Relaxed surfaces of BTi3N2PtAu2 (P-3m1)

Miller indices refer to the conventional cell with roughly a = 3.0 Å, c = 28.7 Å. A slab's termination, or an adsorbate's site, needn't be the most stable one. Unless it was free, the lattice is the bulk crystal's, which may come from another functional.

A (0001) slab with F added as an adsorbate (Au12B6FN12Pt6Ti18), relaxed in r2SCAN with the first 48 atoms held:
55
Lattice="0 5.1308 0 -4.4434 2.5654 0 0 0 41.2556" pbc="T T F"
Au -1.481 0.855 6.07
Au -2.962 3.421 6.07
Au 0 3.421 6.07
Au 0 0 8.422
Au -1.481 2.565 8.422
Au -2.962 5.131 8.422
Pt -2.962 1.71 10.788
Pt 0 1.71 10.788
Pt -1.481 4.276 10.788
Ti -1.481 0.855 12.838
Ti -2.962 3.421 12.838
Ti 0 3.421 12.838
N 0 0 14.007
N -1.481 2.565 14.007
N -2.962 5.131 14.007
Ti -2.962 1.71 15.228
Ti 0 1.71 15.228
Ti -1.481 4.276 15.228
N -1.481 0.855 16.464
N -2.962 3.421 16.464
N 0 3.421 16.464
Ti 0 0 17.744
Ti -1.481 2.565 17.744
Ti -2.962 5.131 17.744
B -2.962 1.71 19.333
B 0 1.71 19.333
B -1.481 4.276 19.333
B -1.481 0.855 19.423
B -2.962 3.421 19.423
B 0 3.421 19.423
Ti 0 0 21.011
Ti -1.481 2.565 21.011
Ti -2.962 5.131 21.011
N -2.962 1.71 22.291
N 0 1.71 22.291
N -1.481 4.276 22.291
Ti -1.481 0.855 23.527
Ti -2.962 3.421 23.527
Ti 0 3.421 23.527
N 0 0 24.749
N -1.481 2.565 24.749
N -2.962 5.131 24.749
Ti -2.962 1.71 25.918
Ti 0 1.71 25.918
Ti -1.481 4.276 25.918
Pt -1.481 0.855 27.968
Pt -2.962 3.421 27.968
Pt 0 3.421 27.968
Au -0.023 0.013 30.32
Au -1.481 2.539 30.32
Au -2.94 5.144 30.32
Au -3.117 1.8 32.616
Au -1.48 4.093 32.616
Au -4.285 4.366 32.616
F -1.475 0.852 33.999

A (0001) slab with F added as an adsorbate (Au12B6FN12Pt6Ti18), relaxed in r2SCAN with the first 48 atoms held:
55
Lattice="0 5.1308 0 -4.4434 2.5654 0 0 0 41.2556" pbc="T T F"
Au -1.481 0.855 6.07
Au -2.962 3.421 6.07
Au 0 3.421 6.07
Au 0 0 8.422
Au -1.481 2.565 8.422
Au -2.962 5.131 8.422
Pt -2.962 1.71 10.788
Pt 0 1.71 10.788
Pt -1.481 4.276 10.788
Ti -1.481 0.855 12.838
Ti -2.962 3.421 12.838
Ti 0 3.421 12.838
N 0 0 14.007
N -1.481 2.565 14.007
N -2.962 5.131 14.007
Ti -2.962 1.71 15.228
Ti 0 1.71 15.228
Ti -1.481 4.276 15.228
N -1.481 0.855 16.464
N -2.962 3.421 16.464
N 0 3.421 16.464
Ti 0 0 17.744
Ti -1.481 2.565 17.744
Ti -2.962 5.131 17.744
B -2.962 1.71 19.333
B 0 1.71 19.333
B -1.481 4.276 19.333
B -1.481 0.855 19.423
B -2.962 3.421 19.423
B 0 3.421 19.423
Ti 0 0 21.011
Ti -1.481 2.565 21.011
Ti -2.962 5.131 21.011
N -2.962 1.71 22.291
N 0 1.71 22.291
N -1.481 4.276 22.291
Ti -1.481 0.855 23.527
Ti -2.962 3.421 23.527
Ti 0 3.421 23.527
N 0 0 24.749
N -1.481 2.565 24.749
N -2.962 5.131 24.749
Ti -2.962 1.71 25.918
Ti 0 1.71 25.918
Ti -1.481 4.276 25.918
Pt -1.481 0.855 27.968
Pt -2.962 3.421 27.968
Pt 0 3.421 27.968
Au 0 0 30.341
Au -1.481 2.565 30.318
Au -2.962 5.131 30.318
Au -2.864 1.654 32.636
Au 0 1.824 32.636
Au -1.579 4.219 32.636
F 0 0 34.141

A (0001) slab with F added as an adsorbate (Au12B6FN12Pt6Ti18), relaxed in r2SCAN with the first 48 atoms held:
55
Lattice="0 5.1308 0 -4.4434 2.5654 0 0 0 41.2556" pbc="T T F"
Au -1.481 0.855 6.07
Au -2.962 3.421 6.07
Au 0 3.421 6.07
Au 0 0 8.422
Au -1.481 2.565 8.422
Au -2.962 5.131 8.422
Pt -2.962 1.71 10.788
Pt 0 1.71 10.788
Pt -1.481 4.276 10.788
Ti -1.481 0.855 12.838
Ti -2.962 3.421 12.838
Ti 0 3.421 12.838
N 0 0 14.007
N -1.481 2.565 14.007
N -2.962 5.131 14.007
Ti -2.962 1.71 15.228
Ti 0 1.71 15.228
Ti -1.481 4.276 15.228
N -1.481 0.855 16.464
N -2.962 3.421 16.464
N 0 3.421 16.464
Ti 0 0 17.744
Ti -1.481 2.565 17.744
Ti -2.962 5.131 17.744
B -2.962 1.71 19.333
B 0 1.71 19.333
B -1.481 4.276 19.333
B -1.481 0.855 19.423
B -2.962 3.421 19.423
B 0 3.421 19.423
Ti 0 0 21.011
Ti -1.481 2.565 21.011
Ti -2.962 5.131 21.011
N -2.962 1.71 22.291
N 0 1.71 22.291
N -1.481 4.276 22.291
Ti -1.481 0.855 23.527
Ti -2.962 3.421 23.527
Ti 0 3.421 23.527
N 0 0 24.749
N -1.481 2.565 24.749
N -2.962 5.131 24.749
Ti -2.962 1.71 25.918
Ti 0 1.71 25.918
Ti -1.481 4.276 25.918
Pt -1.481 0.855 27.968
Pt -2.962 3.421 27.968
Pt 0 3.421 27.968
Au 0 0.018 30.326
Au -1.466 2.556 30.326
Au -2.978 5.122 30.326
Au -2.962 1.71 32.629
Au 0 1.71 32.632
Au -1.481 4.276 32.629
F 0 1.71 34.647
